Relaxed surfaces of LiCa7Y2S4BiF16 (I4mm)

Miller indices refer to the conventional cell with roughly a = 3.8 Å, c = 62.3 Å. A slab's termination, or an adsorbate's site, needn't be the most stable one. Unless it was free, the lattice is the bulk crystal's, which may come from another functional.

A (001) slab (1 Bi, 7 Ca, 16 F, 1 Li, 4 S and 2 Y atoms), relaxed in r2SCAN+rVV10 with the first 21 atoms held:
31
Lattice="3.8392 0 0 0 3.8392 0 0 0 43.9137" pbc="T T F"
Ca 0 0 12.11
F 1.92 0 13.473
F 0 1.92 13.473
Ca 1.92 1.92 14.815
F 1.92 0 16.178
F 0 1.92 16.178
Ca 0 0 17.52
F 1.92 0 18.884
F 0 1.92 18.884
Ca 1.92 1.92 20.225
F 1.92 0 21.589
F 0 1.92 21.589
Ca 0 0 22.932
F 1.92 0 24.276
F 0 1.92 24.276
Y 1.92 1.92 25.806
S 0 0 26.649
S 1.92 1.92 28.618
Y 0 0 29.447
F 1.92 0 30.986
F 0 1.92 30.986
Li 0 0 7.684
F 1.92 0 8.062
F 0 1.92 8.062
Ca 1.92 1.92 9.387
F 1.92 0 10.756
F 0 1.92 10.756
Ca 1.92 1.92 32.305
S 0 0 33.528
Bi 0 0 36.023
S 1.92 1.92 36.532

A (1 0 11) slab (4 Bi, 28 Ca, 64 F, 4 Li, 16 S and 8 Y atoms), relaxed in r2SCAN+rVV10 with the first 53 atoms held:
124
Lattice="3.8392 0 0 -1.9196 37.5999 0 0 0 27.524" pbc="T T F"
F 1.92 26.312 11.3
F 1.92 19.677 11.437
F 0 22.995 11.369
S 1.92 9.527 11.507
S 0 12.877 11.461
F 0 16.37 11.512
F 1.92 6.354 11.674
Ca 0 34.056 11.916
Y 1.92 37.512 11.942
Ca 1.92 30.738 11.984
Ca 1.92 24.105 12.122
Ca 0 27.422 12.053
Ca 0 20.789 12.192
Ca 1.92 17.461 12.253
Y 1.92 4.002 12.398
Ca 0 7.437 12.409
F 0 31.866 12.75
F 1.92 35.168 12.671
F 1.92 28.55 12.819
Bi 1.92 11.581 12.902
Li 0 14.943 12.864
F 0 25.234 12.888
F 0 18.599 13.025
F 1.92 21.917 12.957
F 1.92 15.292 13.1
F 0 5.276 13.262
S 0 2.238 13.521
S 0 37.131 14.003
F 1.92 30.788 14.338
F 0 34.09 14.259
F 0 27.472 14.407
F 0 20.839 14.545
F 1.92 24.156 14.476
S 0 10.721 14.638
F 1.92 17.521 14.613
S 1.92 7.371 14.684
F 0 14.214 14.689
F 1.92 4.198 14.851
Ca 0 31.9 15.093
Y 1.92 35.356 15.118
Ca 0 25.266 15.23
Ca 1.92 28.582 15.161
Ca 1.92 21.949 15.299
Ca 1.92 15.305 15.43
Ca 0 18.633 15.368
Y 1.92 1.846 15.574
Ca 0 5.281 15.586
F 1.92 33.012 15.847
F 0 29.71 15.927
Li 0 12.787 16.04
F 1.92 26.394 15.996
Bi 1.92 9.425 16.079
F 0 23.077 16.065
S 1.92 3.891 7.723
F 1.92 0.818 7.958
S 0 14.764 7.996
F 1.92 35.105 8.015
S 1.92 11.243 8.067
F 1.92 28.485 8.136
F 0 31.791 8.075
F 0 25.186 8.195
F 1.92 21.883 8.252
F 0 18.644 8.432
F 1.92 8.038 8.453
Y 0 2.128 8.764
Ca 1.92 32.895 8.825
Ca 0 36.23 8.759
Ca 0 29.567 8.892
Ca 0 22.921 9.022
Ca 1.92 26.241 8.956
Ca 0 9.492 9.111
Ca 1.92 19.613 9.099
Bi 1.92 13.48 9.168
Y 1.92 6.008 9.35
Li 0 17.039 9.571
F 0 34.028 9.613
F 1.92 37.309 9.573
F 0 27.412 9.748
F 1.92 30.716 9.68
F 1.92 24.099 9.81
F 1.92 17.455 9.938
F 0 20.825 9.905
F 0 7.236 9.969
S 0 4.34 10.436
S 1.92 1.689 10.877
F 0 36.247 11.11
F 1.92 32.948 11.182
F 0 29.642 11.25
F 0 16.454 16.236
F 1.92 19.78 16.166
F 1.92 13.149 16.31
F 0 3.117 16.442
S 0 0.069 16.745
S 0 34.947 17.108
F 1.92 28.735 17.533
F 0 32.037 17.542
F 0 25.362 17.573
F 0 18.722 17.725
F 1.92 22.044 17.65
F 1.92 15.423 17.795
F 0 12.111 17.853
F 1.92 1.941 18.096
S 1.92 5.001 18.199
S 0 8.366 18.155
Y 1.92 33.294 18.161
Ca 1.92 26.425 18.321
Ca 0 29.765 18.265
Ca 0 23.117 18.389
Ca 0 16.54 18.539
Ca 1.92 19.822 18.469
Ca 1.92 13.265 18.597
Ca 0 2.817 18.657
Y 0 37.04 18.827
F 1.92 31.132 18.99
F 0 27.632 19.09
Li 0 10.871 19.199
F 1.92 24.298 19.174
F 1.92 17.658 19.34
F 0 20.973 19.256
F 0 14.344 19.403
Bi 1.92 7.079 19.562
F 1.92 11.175 19.582
F 0 0.834 19.717
S 1.92 35.325 19.864

A (107) slab (3 Bi, 21 Ca, 48 F, 3 Li, 12 S and 6 Y atoms), relaxed in r2SCAN+rVV10 with the first 42 atoms held:
93
Lattice="3.8392 0 0 -1.9196 33.8886 0 0 0 28.7605" pbc="T T F"
F 0 20.642 12.073
F 0 1.52 12.178
Ca 1.92 30.9 12.321
Ca 1.92 11.726 12.404
S 0 26.248 12.403
F 1.92 7.248 12.561
F 0 12.96 12.937
S 0 17.707 12.896
F 0 32.162 12.867
Ca 0 8.48 13.093
S 1.92 22.966 13.077
F 0 4.004 13.251
Li 0 28.541 13.393
F 1.92 9.732 13.634
F 1.92 28.928 13.561
Ca 1.92 5.235 13.783
F 1.92 19.881 13.835
F 1.92 0.759 13.94
S 1.92 15.138 13.878
Bi 1.92 25.246 14.061
F 0 6.487 14.323
Ca 0 21.083 14.354
Ca 0 1.991 14.472
F 1.92 31.401 14.629
F 1.92 12.198 14.699
F 1.92 3.242 15.013
Y 1.92 17.706 14.987
Ca 0 32.635 15.162
Y 0 13.603 15.306
F 0 28.167 15.323
F 0 8.971 15.396
F 0 19.12 15.597
F 0 -0.002 15.702
Ca 1.92 29.378 15.846
Ca 1.92 10.204 15.929
S 0 24.726 15.928
F 1.92 5.726 16.086
S 0 16.184 16.421
F 0 30.64 16.391
F 0 11.437 16.461
Ca 0 6.958 16.617
S 1.92 21.444 16.601
F 1.92 16.712 7.361
F 0 11.91 8.352
Y 0 16.862 8.502
F 0 14.53 8.627
Ca 1.92 13.1 8.867
F 1.92 8.718 9.026
S 0 19.29 9.38
Ca 0 9.9 9.598
F 0 5.505 9.719
F 1.92 11.206 10.101
Ca 1.92 6.694 10.291
F 1.92 2.278 10.398
S 1.92 16.474 10.424
F 1.92 21.689 10.398
F 0 7.98 10.82
Ca 0 3.469 10.97
Ca 0 22.575 11.034
F 1.92 13.665 11.073
F 1.92 32.947 11.07
Y 1.92 19.259 11.334
F 1.92 4.752 11.506
Ca 1.92 0.231 11.649
F 0 10.505 11.839
F 0 29.799 11.858
Y 0 15.128 11.956
F 0 2.489 16.749
Li 0 27.057 16.885
F 1.92 8.19 17.148
F 1.92 27.409 17.1
Ca 1.92 3.729 17.3
S 1.92 13.575 17.37
F 1.92 18.305 17.439
F 0 33.149 17.442
Bi 1.92 23.772 17.542
F 0 4.964 17.856
Ca 0 19.572 17.869
Ca 0 0.504 17.974
F 1.92 29.932 18.125
Y 1.92 15.892 18.31
F 1.92 1.742 18.538
Ca 0 31.18 18.651
F 0 26.667 18.817
F 1.92 32.406 19.228
Ca 1.92 27.975 19.323
F 0 16.224 19.433
S 0 23.148 19.93
F 0 29.169 19.898
S 1.92 19.732 20.063
Li 0 25.815 20.456
F 1.92 26.183 20.739
Bi 1.92 21.844 21.203
